Relaxed structures: Fm-3m NbN(100) on Pbam Ti9Se2(010)

5 cells of NbN(100) on 2 of Ti9Se2(010), with [031] along [100]; the film is strained by −0.4% and −2.4% in the plane and +0.8% along its normal. The learned potential PET-MAD placed the film on the substrate, for up to three pairs of terminations. DFT then relaxed up to 6 Å on each side of the interface, with the rest of the substrate held and the rest of the film rigid, and the same atoms of each slab alone.

The interface (30 N, 30 Nb, 8 Se and 36 Ti atoms), relaxed in r2SCAN+rVV10:
104
Lattice="0 6.7962 0 -6.9377 0 0 0 0 40.32" pbc="T T F"
Se -5.207 6.756 6.59
Se -1.738 6.756 6.59
Ti -3.474 1.939 6.785
Ti -0.005 1.939 6.785
Ti -5.203 4.101 7.468
Ti -1.734 4.101 7.468
Ti -3.469 6.102 8.403
Ti 0 6.102 8.403
Ti -5.203 1.541 8.812
Ti -1.734 1.541 8.812
Ti -6.936 3.45 9.473
Ti -3.467 3.45 9.473
Ti -5.204 5.303 10.44
Ti -1.735 5.303 10.44
Ti -3.469 0.72 10.808
Ti 0 0.72 10.808
Ti -5.203 2.741 11.706
Ti -1.734 2.741 11.706
Se -5.203 0.122 12.587
Se -1.734 0.122 12.587
Ti -3.469 4.892 12.78
Ti 0 4.892 12.78
Ti -3.469 1.494 14.031
Ti 0 1.494 14.031
Se -5.203 3.52 14.224
Se -1.734 3.52 14.224
Ti -5.203 6.139 15.106
Ti -1.734 6.139 15.106
Ti -0.004 4.143 16.019
Ti -3.462 4.154 16.014
Ti -5.186 1.873 16.346
Ti -1.755 1.831 16.362
Ti -6.925 0.183 17.433
Ti -3.504 0.156 17.529
Ti -5.214 5.075 17.877
Ti -1.735 5.056 17.922
Ti -3.423 2.713 18.315
Ti 0 2.726 18.337
Ti -1.622 0.7 19.808
Se -5.115 3.465 19.943
Ti -5.354 0.889 20.004
Se -1.783 3.402 20.066
Ti -0.018 5.223 20.302
Ti -3.548 5.483 20.386
N -0.096 0.303 20.997
N -5.15 1.447 22.284
Nb -0.427 1.896 22.361
N -6.682 4.086 22.374
N -3.848 5.471 22.373
Nb -1.764 4.74 22.543
Nb -3.13 0.743 22.569
Nb -4.638 3.49 22.635
Nb -5.913 6.217 22.57
N -2.479 2.749 22.758
Nb -1.047 0.019 24.529
Nb -5.244 1.396 24.587
Nb -6.481 4.094 24.555
Nb -3.788 5.405 24.565
N -3.152 0.635 24.744
N -0.325 2.075 24.659
N -4.426 3.369 24.843
N -1.694 4.743 24.75
N -5.882 6.136 24.789
Nb -2.359 2.636 24.874
N -6.712 4.011 26.818
N -0.919 6.782 26.828
N -5.211 1.346 26.885
N -3.732 5.487 26.857
Nb -3.01 0.751 26.998
Nb -0.491 1.999 26.965
N -2.53 2.877 27.02
Nb -4.649 3.503 27.041
Nb -1.693 4.887 27.035
Nb -5.821 5.972 27.021
Nb -1.051 0.013 29.149
N -3.132 0.692 29.149
Nb -5.214 1.372 29.149
N -0.357 2.052 29.149
Nb -2.439 2.731 29.149
N -4.52 3.411 29.149
Nb -6.601 4.09 29.149
N -1.745 4.77 29.149
Nb -3.826 5.45 29.149
N -5.907 6.129 29.149
N -1.047 0.009 31.319
N -5.21 1.369 31.319
N -2.435 2.728 31.319
N -6.597 4.087 31.319
N -3.822 5.446 31.319
Nb -3.128 0.689 31.522
Nb -0.353 2.049 31.522
Nb -4.516 3.408 31.522
Nb -1.741 4.767 31.522
Nb -5.903 6.126 31.522
Nb -1.039 0.008 33.45
Nb -5.202 1.367 33.45
Nb -2.427 2.726 33.45
Nb -6.589 4.086 33.45
Nb -3.814 5.445 33.45
N -3.119 0.688 33.739
N -0.344 2.048 33.739
N -4.507 3.407 33.739
N -1.732 4.766 33.739
N -5.894 6.125 33.739

The strained slab of Fm-3m NbN(100) alone (30 N and 30 Nb atoms), relaxed in r2SCAN+rVV10:
60
Lattice="0 6.7962 0 -6.9377 0 0 0 0 25.6" pbc="T T F"
N -5.235 1.254 6.993
N -2.453 2.619 6.997
N -6.61 3.976 6.991
N -3.838 5.336 7.015
N -1.073 6.696 7.005
Nb -3.159 0.585 7.371
Nb -0.379 1.941 7.365
Nb -4.535 3.291 7.367
Nb -1.752 4.652 7.373
Nb -5.932 6.015 7.368
Nb -5.18 1.253 9.317
Nb -2.427 2.613 9.329
Nb -6.594 3.984 9.318
Nb -3.81 5.336 9.329
Nb -1.027 6.685 9.326
N -3.102 0.574 9.525
N -0.334 1.935 9.509
N -4.512 3.301 9.517
N -1.735 4.652 9.526
N -5.885 6.018 9.521
N -5.235 1.252 11.575
N -2.465 2.616 11.599
N -6.632 4.003 11.579
N -3.865 5.319 11.591
N -1.076 6.72 11.589
Nb -3.174 0.565 11.815
Nb -0.367 1.968 11.809
Nb -4.577 3.286 11.814
Nb -1.781 4.678 11.815
Nb -5.946 6.035 11.813
N -2.997 0.546 13.916
Nb -5.079 1.226 13.916
N -0.222 1.905 13.916
Nb -2.304 2.585 13.916
N -4.385 3.265 13.916
Nb -6.466 3.944 13.916
N -1.61 4.624 13.916
Nb -3.691 5.303 13.916
N -5.772 5.983 13.916
Nb -0.916 6.663 13.916
N -5.074 1.222 16.085
N -2.3 2.582 16.085
N -6.462 3.941 16.085
N -3.687 5.3 16.085
N -0.912 6.659 16.085
Nb -2.993 0.543 16.288
Nb -0.218 1.902 16.288
Nb -4.381 3.262 16.288
Nb -1.606 4.621 16.288
Nb -5.768 5.98 16.288
Nb -5.067 1.221 18.217
Nb -2.292 2.58 18.217
Nb -6.454 3.939 18.217
Nb -3.679 5.299 18.217
Nb -0.904 6.658 18.217
N -2.984 0.542 18.506
N -0.209 1.901 18.506
N -4.372 3.261 18.506
N -1.597 4.62 18.506
N -5.759 5.979 18.506
